Relaxed surfaces of PbAs2O6 (P-31m)

Miller indices refer to the conventional cell with roughly a = 4.8 Å, c = 5.4 Å. A slab's termination, or an adsorbate's site, needn't be the most stable one. Unless it was free, the lattice is the bulk crystal's, which may come from another functional.

A (0001) slab (12 As, 36 O and 6 Pb atoms), relaxed in r2SCAN+rVV10:
54
Lattice="4.8492 0 0 0 8.3991 0 0 0 30.8525" pbc="T T F"
Pb 4.846 0 7.548
O 1.832 0 8.84
O 3.932 1.556 8.878
O 1.497 2.573 8.862
O 4.255 4.2 8.898
O 1.497 5.826 8.862
O 3.932 6.843 8.878
As 2.4 1.437 9.921
As 0.024 2.837 9.885
As 0.024 5.562 9.885
As 2.4 6.963 9.921
O 2.969 0 10.901
O 3.368 2.584 10.927
O 3.368 5.815 10.927
O 0.918 1.609 10.958
O 0.589 4.2 10.973
O 0.918 6.79 10.958
Pb 4.833 0 12.667
Pb 2.442 4.2 12.661
O 1.855 0 14.374
O 3.921 1.614 14.387
O 1.497 2.6 14.393
O 4.281 4.2 14.405
O 1.497 5.799 14.393
O 3.921 6.785 14.387
As 2.424 1.4 15.419
As 0.001 2.8 15.434
As 0.001 5.6 15.434
As 2.424 6.999 15.419
O 2.993 0 16.447
O 0.927 1.6 16.46
O 3.353 2.586 16.466
O 0.57 4.2 16.479
O 3.353 5.813 16.466
O 0.927 6.799 16.46
Pb 4.832 0 18.192
Pb 2.441 4.2 18.185
O 1.836 0 19.879
O 3.906 1.615 19.926
O 1.507 2.591 19.894
O 1.507 5.808 19.894
O 3.906 6.784 19.926
O 4.305 4.2 19.951
As 0.025 2.763 20.931
As 0.025 5.636 20.931
As 2.401 1.363 20.967
As 2.401 7.036 20.967
O 3.019 0 21.954
O 0.928 1.626 21.991
O 3.341 2.643 21.975
O 0.593 4.2 22.012
O 3.341 5.756 21.975
O 0.928 6.773 21.991
Pb 2.428 4.2 23.304

A (11-22) slab (12 As, 36 O and 6 Pb atoms), relaxed in r2SCAN+rVV10:
54
Lattice="7.3156 0 0 0 8.3991 0 0 0 24.0135" pbc="T T F"
O 4.151 0 6.971
O 2.092 2.36 7.275
O 2.092 6.04 7.275
O 4.841 2.438 7.484
O 4.841 5.961 7.484
Pb 0.02 0 7.583
As 3.357 1.405 7.788
As 3.357 6.995 7.788
O 2.235 0 8.366
O 6.402 4.2 8.846
Pb 1.623 4.2 8.905
O 6.687 1.567 9.213
As 5.276 2.796 9.194
As 5.276 5.603 9.194
O 6.687 6.832 9.213
O 3.841 1.626 9.472
O 4.125 4.2 9.507
O 3.841 6.774 9.472
O 0.747 0 10.852
O 5.583 2.628 10.994
O 5.583 5.771 10.994
As 6.914 1.4 11.089
O 0.978 2.59 11.102
O 0.978 5.809 11.102
As 6.914 6.999 11.089
Pb 3.205 0 11.261
O 5.752 0 11.281
O 2.284 4.2 12.733
Pb 4.831 4.2 12.752
O 7.058 1.609 12.912
As 1.122 2.799 12.924
As 1.122 5.6 12.924
O 7.058 6.79 12.912
O 2.453 1.572 13.019
O 2.453 6.827 13.019
O 7.289 4.2 13.162
O 3.91 0 14.506
O 4.194 2.574 14.542
O 4.194 5.825 14.542
As 2.76 1.404 14.819
O 1.348 2.633 14.801
O 1.348 5.766 14.801
As 2.76 6.996 14.819
Pb 6.413 0 15.109
O 1.634 0 15.167
O 5.801 4.2 15.648
As 4.679 2.795 16.225
As 4.679 5.604 16.225
Pb 0.7 4.2 16.43
O 3.195 1.761 16.529
O 3.195 6.638 16.529
O 5.944 1.84 16.738
O 5.944 6.559 16.738
O 3.885 4.2 17.042

A (10-11) slab (8 As, 24 O and 4 Pb atoms), relaxed in r2SCAN+rVV10:
36
Lattice="4.8492 0 0 2.4246 6.9021 0 0 0 26.5028" pbc="T T F"
O 3.862 0.767 7.341
O 2.661 3.156 7.308
O 1.47 0.138 7.903
As 2.428 1.662 8.028
Pb 4.793 4.37 8.097
As 4.816 0.611 8.835
O 0.832 2.233 8.822
O 6.72 5.743 9.168
O 3.315 1.498 9.553
O 3.984 4.643 10.408
O 0.624 0.371 10.519
As 2.47 5.591 10.895
O 1.551 4.033 11.265
O 5.831 6.27 11.739
Pb 2.361 1.701 11.766
As 4.9 4.735 12.057
O 3.403 5.666 12.462
O 4.304 3.115 12.632
O 5.394 4.816 13.871
O 1.447 2.265 14.041
As 4.798 3.196 14.446
Pb 2.488 6.229 14.737
O 3.868 1.661 14.764
O 3.298 3.897 15.238
As 2.379 2.339 15.608
O 1.801 0.657 15.984
O 5.715 3.287 16.094
O 6.383 6.432 16.95
O 2.978 2.187 17.334
As 2.458 0.418 17.668
O 4.018 5.697 17.681
Pb 4.905 3.56 18.406
As 2.422 6.269 18.475
O 0.955 0.891 18.599
O 3.412 0.262 19.162
O 2.188 4.775 19.195

A (10-12) slab (10 As, 30 O and 5 Pb atoms), relaxed in r2SCAN+rVV10:
45
Lattice="4.8492 0 0 0 10.0274 0 0 0 25.3144" pbc="T T F"
O 3.281 3.726 6.751
O 1.767 1.21 7.259
As 2.273 2.86 7.68
O 3.871 9.661 7.985
Pb 2.322 6.442 8.188
O 1.097 3.856 8.371
O 1.456 8.76 8.499
As 2.401 0.326 8.753
O 3.004 2.069 9.118
O 4.241 7.365 9.371
As 4.791 9.171 9.464
O 0.902 0.665 9.76
Pb 0.094 2.949 10.333
O 1.509 6.083 10.297
O 3.3 9.814 10.291
O 3.912 5.25 10.856
As 4.835 6.822 11.054
O 0.554 8.528 11.1
O 1.868 3.914 11.798
As 2.429 5.645 11.87
O 3.345 7.215 12.045
O 0.922 6.383 12.554
Pb 2.425 9.502 12.657
O 3.927 2.594 12.761
O 1.504 1.761 13.269
As 2.421 3.332 13.444
O 2.981 5.063 13.516
O 4.295 0.448 14.215
As 0.014 2.154 14.26
O 0.937 3.726 14.459
O 3.34 2.893 15.018
Pb 4.756 6.027 14.981
O 1.55 9.189 15.024
O 3.948 8.311 15.554
O 0.609 1.611 15.943
As 0.058 9.833 15.85
O 1.846 6.907 16.196
As 2.448 8.65 16.561
O 3.393 0.217 16.815
O 3.752 5.12 16.943
Pb 2.527 2.535 17.126
O 0.978 9.343 17.33
As 2.577 6.116 17.634
O 3.082 7.766 18.055
O 1.569 5.25 18.564

A (0001) slab (16 As, 48 O and 8 Pb atoms), relaxed in r2SCAN+rVV10 with the first 22 atoms held:
72
Lattice="4.8492 0 0 0 8.3991 0 0 0 36.3299" pbc="T T F"
As 2.425 1.4 15.426
As 0 2.8 15.426
As 0 5.599 15.426
As 2.425 6.999 15.426
O 2.988 0 16.452
O 0.931 1.612 16.452
O 3.355 2.588 16.452
O 0.563 4.2 16.452
O 3.355 5.812 16.452
O 0.931 6.787 16.452
Pb 0 0 18.165
Pb 2.425 4.2 18.165
O 1.861 0 19.878
O 3.919 1.612 19.878
O 1.494 2.588 19.878
O 4.286 4.2 19.878
O 1.494 5.812 19.878
O 3.919 6.787 19.878
As 2.425 1.4 20.904
As 0 2.8 20.904
As 0 5.599 20.904
As 2.425 6.999 20.904
Pb 4.847 0 7.545
O 1.83 0 8.84
O 3.933 1.555 8.876
O 1.497 2.574 8.86
O 4.254 4.2 8.894
O 1.497 5.825 8.86
O 3.933 6.844 8.876
As 2.399 1.437 9.92
As 0.023 2.837 9.882
As 0.023 5.562 9.882
As 2.399 6.962 9.92
O 2.968 0 10.901
O 3.368 2.585 10.924
O 3.368 5.814 10.924
O 0.917 1.609 10.956
O 0.588 4.2 10.968
O 0.917 6.79 10.956
Pb 4.838 0 12.662
Pb 2.436 4.2 12.658
O 1.85 0 14.387
O 3.923 1.603 14.39
O 1.5 2.597 14.389
O 4.276 4.2 14.392
O 1.5 5.802 14.389
O 3.923 6.796 14.39
O 2.997 0 21.938
O 0.925 1.602 21.941
O 3.35 2.596 21.94
O 0.575 4.2 21.943
O 3.35 5.803 21.94
O 0.925 6.797 21.941
Pb 4.838 0 23.672
Pb 2.436 4.2 23.668
O 1.837 0 25.361
O 3.906 1.615 25.406
O 1.508 2.59 25.374
O 4.306 4.2 25.429
O 1.508 5.809 25.374
O 3.906 6.784 25.406
As 2.402 1.362 26.448
As 0.025 2.763 26.41
As 0.025 5.636 26.41
As 2.402 7.037 26.448
O 3.02 0 27.436
O 0.927 1.626 27.47
O 3.341 2.645 27.454
O 0.595 4.2 27.49
O 3.341 5.754 27.454
O 0.927 6.773 27.47
Pb 2.427 4.2 28.785
